Relaxed structures: P-3m1 MgCl2(0001) on P-3m1 Mg3Nb6O11(0001)

6 cells of MgCl2(0001) on 2 of Mg3Nb6O11(0001), with [1-100] along [2-1-10]; the film is strained by −3.7% and −3.7% in the plane and +3.6% along its normal. The learned potential PET-MAD placed the film on the substrate, for up to three pairs of terminations. DFT then relaxed up to 6 Å on each side of the interface, with the rest of the substrate held and the rest of the film rigid, and the same atoms of each slab alone.

The interface (48 Cl, 42 Mg, 36 Nb and 66 O atoms), relaxed in r2SCAN+rVV10:
192
Lattice="-3.0156 5.2232 0 -9.0469 -5.2232 0 0 0 60.48" pbc="T T F"
Mg -12.016 0.022 7.836
Mg -9.067 -1.753 8.709
Mg -2.986 -1.723 8.8
O -9.043 -3.623 9.092
O -10.672 -0.798 9.095
O -1.354 -0.783 9.053
O -7.508 -0.852 9.22
O -4.574 -0.831 9.202
O -6.021 1.678 9.201
O -6.053 -3.491 9.389
O -2.987 1.759 9.4
Nb -6.027 -1.61 10.379
Nb -7.424 0.807 10.373
Nb -4.634 0.807 10.382
Nb -1.395 0.807 10.447
Nb -3.012 3.61 10.449
Nb -7.636 -4.408 10.459
O -10.53 -2.596 11.557
O -7.555 -2.606 11.573
O -4.519 -2.609 11.573
O -9.052 -0.014 11.573
O -3.011 -0.018 11.561
O -4.536 2.626 11.561
Nb -9.042 -3.614 12.722
Nb -10.667 -0.803 12.722
Nb -7.417 -0.801 12.708
Nb -4.642 -0.808 12.707
Nb -6.032 1.604 12.707
Nb -4.411 4.417 12.72
O -9.047 -1.741 13.903
O -3.016 -1.741 13.903
O -7.634 -4.408 14.011
O -6.031 -1.631 14.011
O -7.444 0.816 14.011
O -4.619 0.816 14.011
O -1.413 0.816 14.011
O -3.016 3.592 14.011
Mg -6.031 -3.482 14.729
Mg -3.016 1.741 14.729
Mg -6.031 0 15.295
Mg 0 0 15.295
Mg -9.047 -1.741 15.862
Mg -3.016 -1.741 15.862
O -9.047 -3.592 16.58
O -10.65 -0.815 16.58
O -7.444 -0.815 16.58
O -4.619 -0.815 16.58
O -1.412 -0.816 16.58
O -6.031 1.631 16.58
O -6.031 -3.482 16.688
O -3.016 1.741 16.688
Nb -7.649 -4.416 17.877
Nb -6.031 -1.614 17.877
Nb -7.429 0.807 17.877
Nb -4.634 0.807 17.877
Nb -1.397 0.807 17.877
Nb -3.016 3.61 17.877
O -7.539 -2.612 19.018
O -4.523 -2.612 19.018
O -9.047 0 19.018
O -3.016 0 19.018
O -4.523 2.612 19.018
O -1.508 2.612 19.018
Nb -9.047 -3.609 20.159
Nb -10.665 -0.807 20.159
Nb -7.429 -0.807 20.159
Nb -4.634 -0.807 20.159
Nb -1.397 -0.807 20.159
Nb -6.031 1.614 20.159
O -9.047 -1.741 21.348
O -3.016 -1.741 21.348
O -7.634 -4.408 21.456
O -6.031 -1.631 21.456
O -7.444 0.816 21.456
O -4.619 0.816 21.456
O -1.413 0.816 21.456
O -3.016 3.592 21.456
Mg -6.031 -3.482 22.174
Mg -3.016 1.741 22.174
Mg -6.031 0 22.741
Mg 0 0 22.741
Mg -9.047 -1.741 23.308
Mg -3.016 -1.741 23.308
O -9.047 -3.592 24.025
O -10.65 -0.815 24.025
O -7.444 -0.815 24.025
O -4.619 -0.815 24.025
O -1.412 -0.816 24.025
O -6.031 1.631 24.025
O -6.031 -3.482 24.133
O -3.016 1.741 24.133
Nb -7.671 -4.429 25.33
Nb -6.038 -1.605 25.311
Nb -7.425 0.796 25.311
Nb -4.629 0.81 25.312
Nb -1.388 0.808 25.334
Nb -3.01 3.617 25.334
O -3.028 0.011 26.462
O -4.52 2.596 26.462
O -1.515 2.608 26.454
O -7.43 -2.668 26.561
O -4.634 -2.675 26.585
O -9.041 0.123 26.561
Nb -7.467 -0.829 27.57
Nb -4.598 -0.794 27.578
Nb -6.003 1.639 27.577
Nb -9.085 -3.637 27.682
Nb -10.708 -0.825 27.681
Nb -1.396 -0.806 27.656
Mg -6.01 -3.469 28.265
O -3.048 -1.759 28.676
O -9.034 -1.733 28.675
O -7.582 -4.377 28.803
O -6.037 -1.625 28.91
O -7.442 0.806 28.907
O -1.464 0.807 28.878
O -3.047 3.551 28.877
O -4.686 0.779 28.993
Mg -3.044 1.725 29.194
Mg -6.133 -0.056 30.006
Cl -7.879 -1.157 31.913
Cl -10.972 0.542 31.87
Cl -1.986 2.261 31.904
Cl -7.894 2.244 32.024
Cl -4.976 3.956 31.979
Cl -4.947 0.495 32.116
Mg -9.989 -1.178 33.242
Mg -6.961 -2.985 33.305
Mg -0.907 0.52 33.258
Mg -3.886 -1.283 33.495
Mg -3.902 2.329 33.458
Mg -6.99 0.507 33.556
Cl -8.99 -2.92 34.682
Cl -5.952 -1.28 34.848
Cl -9.03 0.506 34.811
Cl -2.893 0.536 34.801
Cl -2.901 4.066 34.783
Cl -5.904 2.234 34.917
Cl -7.976 -1.241 37.954
Cl -10.992 0.5 37.954
Cl -4.96 0.5 37.954
Cl -7.976 2.241 37.954
Cl -1.945 2.241 37.954
Cl -4.96 3.982 37.954
Mg -6.971 -2.981 39.371
Mg -9.986 -1.24 39.371
Mg -3.955 -1.24 39.371
Mg -6.971 0.501 39.371
Mg -0.939 0.501 39.371
Mg -3.955 2.242 39.371
Cl -8.982 -2.982 40.788
Cl -5.966 -1.241 40.788
Cl -8.982 0.5 40.788
Cl -2.95 0.5 40.788
Cl -5.966 2.241 40.788
Cl -2.95 3.982 40.788
Cl -7.976 -1.241 44.007
Cl -10.992 0.5 44.007
Cl -4.96 0.5 44.007
Cl -7.976 2.241 44.007
Cl -1.945 2.241 44.007
Cl -4.96 3.982 44.007
Mg -6.971 -2.981 45.424
Mg -9.986 -1.24 45.424
Mg -3.955 -1.24 45.424
Mg -6.971 0.501 45.424
Mg -0.939 0.501 45.424
Mg -3.955 2.242 45.424
Cl -8.982 -2.982 46.841
Cl -5.966 -1.241 46.841
Cl -8.982 0.5 46.841
Cl -2.95 0.5 46.841
Cl -5.966 2.241 46.841
Cl -2.95 3.982 46.841
Cl -7.973 -1.239 49.935
Cl -10.988 0.502 49.935
Cl -4.957 0.502 49.935
Cl -7.973 2.243 49.935
Cl -1.941 2.243 49.935
Cl -4.957 3.984 49.935
Mg -6.968 -2.977 51.349
Mg -9.983 -1.236 51.349
Mg -3.952 -1.236 51.349
Mg -6.968 0.505 51.349
Mg -0.936 0.505 51.349
Mg -3.952 2.246 51.349
Cl -8.977 -2.979 52.773
Cl -5.962 -1.238 52.773
Cl -8.977 0.503 52.773
Cl -2.946 0.503 52.773
Cl -5.962 2.244 52.773
Cl -2.946 3.985 52.773

The strained slab of P-3m1 MgCl2(0001) alone (48 Cl and 24 Mg atoms), relaxed in r2SCAN+rVV10:
72
Lattice="-3.0156 5.2232 0 -9.0469 -5.2232 0 0 0 34.56" pbc="T T F"
Cl -7.987 -1.261 6.9
Cl -11.003 0.48 6.901
Cl -4.97 0.482 6.9
Cl -7.987 2.222 6.901
Cl -1.956 2.221 6.9
Cl -4.971 3.964 6.9
Mg -6.982 -3 8.324
Mg -9.998 -1.259 8.323
Mg -3.967 -1.257 8.323
Mg -6.982 0.483 8.323
Mg -0.952 0.483 8.324
Mg -3.967 2.225 8.325
Cl -8.992 -2.999 9.739
Cl -5.976 -1.259 9.737
Cl -8.991 0.481 9.738
Cl -2.962 0.482 9.738
Cl -5.977 2.225 9.74
Cl -2.961 3.965 9.739
Cl -7.987 -1.258 12.842
Cl -11.003 0.483 12.842
Cl -4.972 0.483 12.842
Cl -7.987 2.224 12.842
Cl -1.956 2.224 12.842
Cl -4.972 3.965 12.842
Mg -6.982 -2.998 14.259
Mg -9.998 -1.257 14.259
Mg -3.966 -1.257 14.259
Mg -6.982 0.484 14.259
Mg -0.951 0.484 14.259
Mg -3.966 2.225 14.259
Cl -8.993 -2.999 15.676
Cl -5.977 -1.258 15.676
Cl -8.993 0.484 15.676
Cl -2.962 0.484 15.676
Cl -5.978 2.225 15.676
Cl -2.962 3.966 15.676
Cl -7.987 -1.258 18.895
Cl -11.003 0.483 18.895
Cl -4.972 0.483 18.895
Cl -7.987 2.224 18.895
Cl -1.956 2.224 18.895
Cl -4.972 3.965 18.895
Mg -6.982 -2.998 20.311
Mg -9.998 -1.257 20.311
Mg -3.966 -1.257 20.311
Mg -6.982 0.484 20.311
Mg -0.951 0.484 20.311
Mg -3.966 2.225 20.311
Cl -8.993 -2.999 21.728
Cl -5.977 -1.258 21.728
Cl -8.993 0.484 21.728
Cl -2.962 0.484 21.728
Cl -5.978 2.225 21.728
Cl -2.962 3.966 21.728
Cl -7.984 -1.256 24.822
Cl -11 0.485 24.822
Cl -4.968 0.485 24.822
Cl -7.984 2.226 24.822
Cl -1.953 2.226 24.822
Cl -4.968 3.967 24.822
Mg -6.979 -2.994 26.236
Mg -9.995 -1.253 26.236
Mg -3.963 -1.253 26.236
Mg -6.979 0.488 26.236
Mg -0.948 0.488 26.236
Mg -3.963 2.229 26.236
Cl -8.988 -2.996 27.66
Cl -5.973 -1.255 27.66
Cl -8.988 0.486 27.66
Cl -2.957 0.486 27.66
Cl -5.973 2.227 27.66
Cl -2.957 3.968 27.66
